Relaxed crystal structures

VTeSe (R3m), relaxed in r2SCAN+rVV10:
{"group": "R3m", "cell": {"a": 3.478, "c": 19.763}, "sites": [["V", "3a", 0, 0, 0], ["Te", "3a", 0, 0, 0.4255], ["Se", "3a", 0, 0, 0.2584]]}

VTeS (R3m), relaxed in r2SCAN+rVV10:
{"group": "R3m", "cell": {"a": 3.404, "c": 19.071}, "sites": [["V", "3a", 0, 0, 0], ["Te", "3a", 0, 0, 0.4314], ["S", "3a", 0, 0, 0.2645]]}

MoTeS (R3m), relaxed in r2SCAN+rVV10:
{"group": "R3m", "cell": {"a": 3.355, "c": 19.643}, "sites": [["Mo", "3a", 0, 0, 0], ["Te", "3a", 0, 0, 0.4298], ["S", "3a", 0, 0, 0.2588]]}

NbSeS (R3m), relaxed in r2SCAN+rVV10:
{"group": "R3m", "cell": {"a": 3.403, "c": 18.952}, "sites": [["Nb", "3a", 0, 0, 0], ["S", "3a", 0, 0, 0.413], ["Se", "3a", 0, 0, 0.2428]]}

NbTeS (R3m), relaxed in r2SCAN+rVV10:
{"group": "R3m", "cell": {"a": 3.517, "c": 19.565}, "sites": [["Nb", "3a", 0, 0, 0], ["Te", "3a", 0, 0, 0.4329], ["S", "3a", 0, 0, 0.2609]]}

VSeS (R3m), relaxed in r2SCAN+rVV10:
{"group": "R3m", "cell": {"a": 3.255, "c": 18.58}, "sites": [["V", "3a", 0, 0, 0], ["Se", "3a", 0, 0, 0.4215], ["S", "3a", 0, 0, 0.2569]]}

NbSeS (R3m), relaxed in rev-vdW-DF2:
{"group": "R3m", "cell": {"a": 3.387, "c": 18.715}, "sites": [["Nb", "3a", 0, 0, 0], ["S", "3a", 0, 0, 0.4144], ["Se", "3a", 0, 0, 0.2406]]}
